Relaxed crystal structures

MgGeN2 (Pna21), relaxed in PBE:
{"group": "Pna2_1", "cell": {"a": 5.553, "b": 6.667, "c": 5.227}, "sites": [["Mg", "4a", 0.0852, 0.1234, 0.995], ["Ge", "4a", 0.0735, 0.6258, 0.0022], ["N", "4a", 0.0604, 0.6072, 0.3622], ["N", "4a", 0.1003, 0.1432, 0.3998]]}

LiGe2N3 (Cmc21), relaxed in PBE:
{"group": "Cmc2_1", "cell": {"a": 9.627, "b": 5.573, "c": 5.103}, "sites": [["Li", "4a", 0, 0.3423, 0.99], ["Ge", "8b", 0.1633, 0.8332, -0.0069], ["N", "8b", 0.1863, 0.8508, 0.3623], ["N", "4a", 0, 0.3003, 0.3908]]}

GeSi2N4 (Fd-3m), relaxed in PBE:
{"group": "Fd-3m", "origin": 2, "cell": {"a": 7.954}, "sites": [["Ge", "8a", 0.125, 0.125, 0.125], ["Si", "16d", 0.5, 0.5, 0.5], ["N", "32e", 0.2618, 0.2618, 0.2618]]}

BeGeN2 (Pna21), relaxed in PBE:
{"group": "Pna2_1", "cell": {"a": 5.185, "b": 5.951, "c": 4.877}, "sites": [["Be", "4a", 0.0803, 0.1251, 0], ["Ge", "4a", 0.0903, 0.6245, -0.0002], ["N", "4a", 0.0903, 0.6338, 0.387], ["N", "4a", 0.0729, 0.1158, 0.3647]]}

LiGeSiN3 (Cc), relaxed in PBE:
{"group": "Cc", "cell": {"a": 9.441, "b": 5.451, "c": 4.954, "beta": 89.98}, "sites": [["Li", "4a", 0, 0.3421, 0.99], ["Ge", "4a", 0.1674, 0.8307, 0.9963], ["Si", "4a", 0.8386, 0.8385, 0.9948], ["N", "4a", 0.197, 0.8447, 0.3734], ["N", "4a", 0.8132, 0.8676, 0.3489], ["N", "4a", 0.9957, 0.2889, 0.4041]]}

BeGeN2 (I-42d), relaxed in PBE:
{"group": "I-42d", "cell": {"a": 4.21, "c": 8.499}, "sites": [["Ge", "4a", 0, 0, 0], ["Be", "4b", 0, 0, 0.5], ["N", "8d", 0.2704, 0.25, 0.125]]}

Be5Ge3Si2N10 (Pm), relaxed in PBE:
{"group": "Pm", "cell": {"a": 5.082, "b": 2.952, "c": 12.144, "beta": 98.24}, "sites": [["Ge", "1a", 0, 0, 0], ["Si", "1a", 0.7255, 0, 0.1992], ["Ge", "1a", 0.1392, 0, 0.3985], ["Ge", "1a", 0.8599, 0, 0.6018], ["Si", "1a", 0.2741, 0, 0.8006], ["Be", "1b", 0.501, 0.5, -0.0017], ["Be", "1b", 0.2337, 0.5, 0.2], ["Be", "1b", 0.6302, 0.5, 0.3962], ["Be", "1b", 0.3667, 0.5, 0.6013], ["Be", "1b", 0.7664, 0.5, 0.8024], ["N", "1a", 0.0473, 0, 0.1563], ["N", "1b", 0.5492, 0.5, 0.1489], ["N", "1a", 0.7722, 0, 0.3468], ["N", "1b", 0.2977, 0.5, 0.3445], ["N", "1a", 0.1947, 0, 0.5547], ["N", "1b", 0.6649, 0.5, 0.5455], ["N", "1a", 0.9233, 0, 0.7581], ["N", "1b", 0.4162, 0.5, 0.7512], ["N", "1a", 0.3291, 0, 0.9483], ["N", "1b", 0.8017, 0.5, 0.9467]]}

BeAlGeN3 (Cc), relaxed in PBE:
{"group": "Cc", "cell": {"a": 9.144, "b": 5.249, "c": 4.929, "beta": 89.94}, "sites": [["Al", "4a", 0, 0.3278, 0], ["Ge", "4a", 0.1769, 0.8223, -0.0028], ["Be", "4a", 0.8408, 0.842, 0.0052], ["N", "4a", 1.0005, 0.3267, 0.3864], ["N", "4a", 0.1789, 0.8305, 0.3844], ["N", "4a", 0.8381, 0.8495, 0.3654]]}

Be5Ge3Si2N10 (P1), relaxed in PBE:
{"group": "P1", "cell": {"a": 5.087, "b": 7.027, "c": 5.645, "alpha": 104.76, "beta": 89.95, "gamma": 68.78}, "sites": [["Be", "1a", 0, 0, 0], ["Ge", "1a", 0.4122, 0.2063, 0.193], ["Be", "1a", 0.7987, 0.4092, 0.3943], ["Si", "1a", 0.2087, 0.6006, 0.592], ["Si", "1a", 0.6129, 0.8058, 0.7937], ["Ge", "1a", 0.1626, 0.0025, 0.4758], ["Be", "1a", 0.5727, 0.2046, 0.6888], ["Ge", "1a", 0.9616, 0.4093, 0.8952], ["Be", "1a", 0.3607, 0.6165, 0.0925], ["Be", "1a", 0.7759, 0.8068, 0.2895], ["N", "1a", 0.0708, 0.8469, 0.2031], ["N", "1a", 0.4942, 0.0502, 0.4245], ["N", "1a", 0.862, 0.2592, 0.6114], ["N", "1a", 0.2895, 0.4553, 0.8137], ["N", "1a", 0.6641, 0.669, 0.0223], ["N", "1a", 0.2571, 0.8456, 0.7199], ["N", "1a", 0.6529, 0.0498, 0.9039], ["N", "1a", 0.0338, 0.251, 0.1257], ["N", "1a", 0.4446, 0.4687, 0.3222], ["N", "1a", 0.8527, 0.6563, 0.5272]]}

Be5Ge3Si2N10 (Cm), relaxed in PBE:
{"group": "Cm", "cell": {"a": 5.12, "b": 14.698, "c": 4.809, "beta": 89.99}, "sites": [["Ge", "2a", 0, 0, 0.005], ["Si", "4b", 0.5109, 0.1019, -0.0081], ["Be", "4b", -0.0037, 0.1997, -0.0057], ["Be", "2a", 0.3347, 0, 0.4791], ["Be", "4b", 0.8377, 0.0957, 0.4893], ["Ge", "4b", 0.3296, 0.1982, 0.4883], ["N", "2a", 0.0077, 0, 0.388], ["N", "2a", 0.3533, 0, 0.863], ["N", "4b", 0.5081, 0.096, 0.3568], ["N", "4b", 0.989, 0.1958, 0.359], ["N", "4b", 0.8291, 0.1036, 0.8612], ["N", "4b", 0.3354, 0.1976, 0.881]]}
